Relaxed crystal structures

PbZrO4 (P2/c), relaxed in r2SCAN:
{"group": "P2/c", "cell": {"a": 4.999, "b": 5.884, "c": 5.359, "beta": 89.85}, "sites": [["Pb", "2f", 0.5, 0.679, 0.25], ["Zr", "2e", 0, 0.1755, 0.25], ["O", "4g", 0.2204, 0.0998, 0.9284], ["O", "4g", 0.2668, 0.3917, 0.4188]]}

Tl2Zr2O7 (Fd-3m), relaxed in r2SCAN:
{"group": "Fd-3m", "origin": 2, "cell": {"a": 10.558}, "sites": [["Tl", "16d", 0.5, 0.5, 0.5], ["Zr", "16c", 0, 0, 0], ["O", "48f", 0.3377, 0.125, 0.125], ["O", "8b", 0.375, 0.375, 0.375]]}

Pb2ZrO6 (P42/mnm), relaxed in r2SCAN:
{"group": "P4_2/mnm", "cell": {"a": 4.94, "c": 10.087}, "sites": [["Zr", "2a", 0, 0, 0], ["Pb", "4e", 0, 0, 0.3343], ["O", "4f", 0.3004, 0.3004, 0], ["O", "8j", 0.3088, 0.3088, 0.3379]]}

Cu2CdZrO4 (P2/c), relaxed in r2SCAN:
{"group": "P2/c", "cell": {"a": 6.11, "b": 6.848, "c": 5.726, "beta": 108.96}, "sites": [["Zr", "2e", 0, 0.1292, 0.25], ["Cd", "2e", 0, 0.6216, 0.25], ["Cu", "2f", 0.5, 0.9058, 0.25], ["Cu", "2f", 0.5, 0.347, 0.25], ["O", "4g", 0.184, 0.1005, 0.6333], ["O", "4g", 0.1873, 0.6484, 0.6617]]}

Tl4Zr3O12 (P-1), relaxed in r2SCAN:
{"group": "P-1", "cell": {"a": 6.357, "b": 6.227, "c": 6.674, "alpha": 99.42, "beta": 99.53, "gamma": 97.12}, "sites": [["Zr", "1a", 0, 0, 0], ["Zr", "2i", 0.6019, 0.2987, 0.1263], ["Tl", "2i", 0.1442, 0.5963, 0.3178], ["Tl", "2i", 0.2947, 0.1267, 0.5958], ["O", "2i", 0.3231, 0.0825, 0.9761], ["O", "2i", 0.927, 0.3093, 0.1079], ["O", "2i", 0.0722, 0.9321, 0.3012], ["O", "2i", 0.5821, 0.1748, 0.3994], ["O", "2i", 0.4165, 0.5648, 0.1572], ["O", "2i", 0.1992, 0.4355, 0.5998]]}

Tl2ZrO5 (Pnma), relaxed in r2SCAN:
{"group": "Pnma", "cell": {"a": 7.456, "b": 3.807, "c": 15.766}, "sites": [["Tl", "4c", 0.0901, 0.25, 0.0855], ["Tl", "4c", 0.3181, 0.75, 0.2411], ["Zr", "4c", 0.1032, 0.25, 0.4239], ["O", "4c", 0.2437, 0.25, 0.317], ["O", "4c", 0.3516, 0.25, 0.4957], ["O", "4c", 0.3571, 0.25, 0.1464], ["O", "4c", 0.0549, 0.75, 0.177], ["O", "4c", 0.0693, 0.75, 0.457]]}

Tl3InZr2O10 (P21/m), relaxed in r2SCAN:
{"group": "P2_1/m", "cell": {"a": 7.521, "b": 3.694, "c": 15.719, "beta": 88.79}, "sites": [["Tl", "2e", 0.0935, 0.25, 0.0915], ["Tl", "2e", 0.5993, 0.25, 0.4133], ["In", "2e", 0.3475, 0.75, 0.2438], ["Tl", "2e", 0.8453, 0.75, 0.2573], ["Zr", "2e", 0.1137, 0.25, 0.4229], ["Zr", "2e", 0.6156, 0.25, 0.0739], ["O", "2e", 0.2776, 0.25, 0.3218], ["O", "2e", 0.8012, 0.25, 0.1663], ["O", "2e", 0.3533, 0.25, 0.5023], ["O", "2e", 0.8544, 0.25, -0.0129], ["O", "2e", 0.4045, 0.25, 0.1598], ["O", "2e", 0.8815, 0.25, 0.3491], ["O", "2e", 0.096, 0.75, 0.1878], ["O", "2e", 0.5804, 0.75, 0.3172], ["O", "2e", 0.0894, 0.75, 0.4649], ["O", "2e", 0.5922, 0.75, 0.0313]]}

Pb2ZrO6 (P21/c), relaxed in r2SCAN:
{"group": "P2_1/c", "cell": {"a": 8.361, "b": 4.934, "c": 5.96, "beta": 91.65}, "sites": [["Zr", "2a", 0, 0, 0], ["Pb", "4e", 0.3302, -0.0003, 0.3328], ["O", "4e", 0.9046, 0.3012, 0.2116], ["O", "4e", 0.2255, 0.3118, 0.5283], ["O", "4e", 0.5661, 0.3098, 0.868]]}

Tl3InZr2O10 (Pmc21), relaxed in r2SCAN:
{"group": "Pmc2_1", "cell": {"a": 3.71, "b": 15.67, "c": 7.516}, "sites": [["Tl", "2a", 0, 0.8412, 0.092], ["In", "2b", 0.5, 0.9931, 0.3304], ["Zr", "2a", 0, 0.1703, 0.1064], ["O", "2a", 0, 0.0696, 0.2698], ["O", "2a", 0, 0.2485, 0.351], ["O", "2a", 0, 0.9061, 0.3757], ["O", "2b", 0.5, 0.9368, 0.0726], ["O", "2b", 0.5, 0.2111, 0.0838], ["Tl", "2b", 0.5, 0.6666, 0.9022], ["Tl", "2a", 0, 0.5089, 0.6644], ["Zr", "2b", 0.5, 0.3238, 0.8879], ["O", "2b", 0.5, 0.4273, 0.7348], ["O", "2b", 0.5, 0.2445, 0.6454], ["O", "2b", 0.5, 0.602, 0.623], ["O", "2a", 0, 0.5727, 0.9273], ["O", "2a", 0, 0.2827, 0.9118]]}

Tl3InZr2O10 (P-1), relaxed in r2SCAN:
{"group": "P-1", "cell": {"a": 5.265, "b": 7.507, "c": 6.405, "alpha": 72.3, "beta": 65.57, "gamma": 93.01}, "sites": [["Tl", "1a", 0, 0, 0], ["In", "1c", 0, 0.5, 0], ["Zr", "2i", 0.3553, 0.1677, 0.3488], ["Tl", "2i", 0.6927, 0.3471, 0.653], ["O", "2i", 0.6068, 0.465, 0.2812], ["O", "2i", 0.9076, 0.6317, 0.6679], ["O", "2i", 0.2734, 0.7524, 0.9905], ["O", "2i", 0.5383, 0.8945, 0.3662], ["O", "2i", 0.9226, -0.0065, 0.7145]]}

Tl3InZr2O10 (P21/m), relaxed in r2SCAN:
{"group": "P2_1/m", "cell": {"a": 7.446, "b": 3.755, "c": 15.685, "beta": 90}, "sites": [["In", "2e", 0.0961, 0.25, 0.0805], ["Tl", "2e", 0.5907, 0.25, 0.4129], ["Tl", "2e", 0.3195, 0.75, 0.2371], ["Tl", "2e", 0.8258, 0.75, 0.2575], ["Zr", "2e", 0.1064, 0.25, 0.4233], ["Zr", "2e", 0.6073, 0.25, 0.0755], ["O", "2e", 0.2446, 0.25, 0.3147], ["O", "2e", 0.7457, 0.25, 0.1826], ["O", "2e", 0.3521, 0.25, 0.4967], ["O", "2e", 0.8577, 0.25, 0.0021], ["O", "2e", 0.356, 0.25, 0.142], ["O", "2e", 0.862, 0.25, 0.3518], ["O", "2e", 0.0562, 0.75, 0.1685], ["O", "2e", 0.5573, 0.75, 0.321], ["O", "2e", 0.0746, 0.75, 0.4595], ["O", "2e", 0.5861, 0.75, 0.0372]]}

Tl3InZr2O10 (Pmn21), relaxed in r2SCAN:
{"group": "Pmn2_1", "cell": {"a": 3.701, "b": 7.531, "c": 15.667}, "sites": [["Tl", "2a", 0, 0.8436, 0.0905], ["Tl", "2a", 0, 0.3461, 0.4151], ["In", "2a", 0.5, 0.0846, 0.2448], ["Tl", "2a", 0.5, 0.587, 0.2603], ["Zr", "2a", 0, 0.8625, 0.4256], ["Zr", "2a", 0, 0.3584, 0.0789], ["O", "2a", 0, 0.0147, 0.3214], ["O", "2a", 0, 0.5307, 0.1765], ["O", "2a", 0, 0.1031, 0.5048], ["O", "2a", 0, 0.6026, 0.9986], ["O", "2a", 0, 0.1348, 0.1583], ["O", "2a", 0, 0.6265, 0.352], ["O", "2a", 0.5, 0.8333, 0.1837], ["O", "2a", 0.5, 0.3189, 0.3192], ["O", "2a", 0.5, 0.8384, 0.4672], ["O", "2a", 0.5, 0.3359, 0.0374]]}
